Relaxed structures: P63/mmc Cr2AlC(10-10) on F-43m AlSb(110)

3 cells of Cr2AlC(10-10) on 4 of AlSb(110), with [1-210] along [1-10]; the film is strained by +2.9% and −2.2% in the plane and +0.7% along its normal. The learned potential PET-MAD placed the film on the substrate, for up to three pairs of terminations. DFT then relaxed up to 6 Å on each side of the interface, with the rest of the substrate held and the rest of the film rigid, and the same atoms of each slab alone.

The strained slab of P63/mmc Cr2AlC(10-10) alone (30 Al, 30 C and 60 Cr atoms), relaxed in r2SCAN+rVV10:
120
Lattice="8.7189 0 0 0 12.3304 0 0 0 25.92" pbc="T T F"
Al 0.73 9.655 6.564
Al 3.636 9.655 6.564
Al 6.542 9.655 6.564
Cr 2.183 7.684 7.502
Cr 5.089 7.684 7.502
Cr 7.996 7.684 7.502
Cr 2.182 11.624 7.502
Cr 5.089 11.624 7.502
Cr 7.995 11.624 7.502
C 0.729 0.465 7.957
C 3.635 0.465 7.957
C 6.542 0.465 7.957
C 0.73 6.514 7.957
C 3.636 6.514 7.957
C 6.542 6.514 7.957
Cr 2.183 1.405 8.893
Cr 5.089 1.405 8.893
Cr 7.995 1.405 8.893
Cr 2.183 5.574 8.893
Cr 5.089 5.574 8.893
Cr 7.995 5.574 8.893
Al 2.182 9.655 9.031
Al 5.088 9.655 9.031
Al 7.995 9.655 9.032
Al 0.729 3.49 9.554
Al 3.635 3.49 9.554
Al 6.542 3.49 9.554
Cr 0.73 7.585 9.72
Cr 3.636 7.585 9.72
Cr 6.542 7.585 9.72
Cr 0.73 11.725 9.72
Cr 3.636 11.725 9.72
Cr 6.542 11.725 9.72
C 2.183 0.463 10.516
C 5.089 0.463 10.516
C 7.995 0.463 10.516
C 2.183 6.516 10.516
C 5.089 6.516 10.516
C 7.995 6.516 10.516
Cr 0.729 1.482 11.358
Cr 3.636 1.482 11.358
Cr 6.542 1.482 11.358
Cr 0.73 5.498 11.358
Cr 3.636 5.498 11.358
Cr 6.543 5.498 11.358
Al 0.729 9.655 11.376
Al 3.635 9.655 11.376
Al 6.542 9.655 11.376
Al 2.183 3.49 12.105
Al 5.089 3.49 12.104
Al 7.995 3.49 12.104
Cr 2.183 7.602 12.14
Cr 5.089 7.602 12.141
Cr 7.996 7.602 12.14
Cr 2.182 11.708 12.141
Cr 5.089 11.708 12.141
Cr 7.995 11.708 12.141
C 0.728 0.407 12.968
C 3.634 0.407 12.968
C 6.541 0.407 12.968
C 0.73 6.575 12.968
C 3.636 6.575 12.968
C 6.543 6.575 12.968
Cr 2.183 1.442 13.768
Cr 5.089 1.442 13.768
Cr 7.995 1.442 13.768
Cr 2.185 5.541 13.771
Cr 5.091 5.541 13.771
Cr 7.998 5.541 13.771
Al 2.181 9.652 13.773
Al 5.087 9.652 13.773
Al 7.994 9.652 13.773
Al 0.728 3.486 14.537
Al 3.635 3.486 14.537
Al 6.541 3.486 14.537
Cr 0.73 7.66 14.565
Cr 3.636 7.66 14.565
Cr 6.543 7.66 14.565
Cr 0.73 11.653 14.566
Cr 3.636 11.653 14.566
Cr 6.542 11.653 14.566
C 2.182 0.347 15.386
C 5.088 0.347 15.386
C 7.995 0.347 15.386
C 2.184 6.633 15.388
C 5.091 6.633 15.388
C 7.997 6.633 15.388
Cr 0.729 1.396 16.204
Cr 3.635 1.396 16.204
Cr 6.542 1.396 16.204
Cr 0.732 5.583 16.202
Cr 3.638 5.583 16.202
Cr 6.545 5.583 16.202
Al 0.728 9.657 16.3
Al 3.634 9.657 16.3
Al 6.54 9.657 16.3
Al 2.182 3.486 16.894
Al 5.088 3.486 16.894
Al 7.994 3.486 16.894
Cr 2.182 7.586 17.008
Cr 5.088 7.586 17.008
Cr 7.995 7.586 17.008
Cr 2.183 11.725 17.004
Cr 5.09 11.725 17.004
Cr 7.996 11.725 17.004
C 0.73 0.31 17.952
C 3.636 0.31 17.952
C 6.543 0.31 17.952
C 0.727 6.667 17.95
C 3.633 6.667 17.95
C 6.54 6.667 17.95
Cr 2.184 1.488 18.391
Cr 5.09 1.488 18.391
Cr 7.996 1.488 18.391
Cr 2.181 5.483 18.386
Cr 5.087 5.483 18.386
Cr 7.993 5.483 18.386
Al 0.729 3.488 19.285
Al 3.636 3.488 19.285
Al 6.542 3.488 19.285
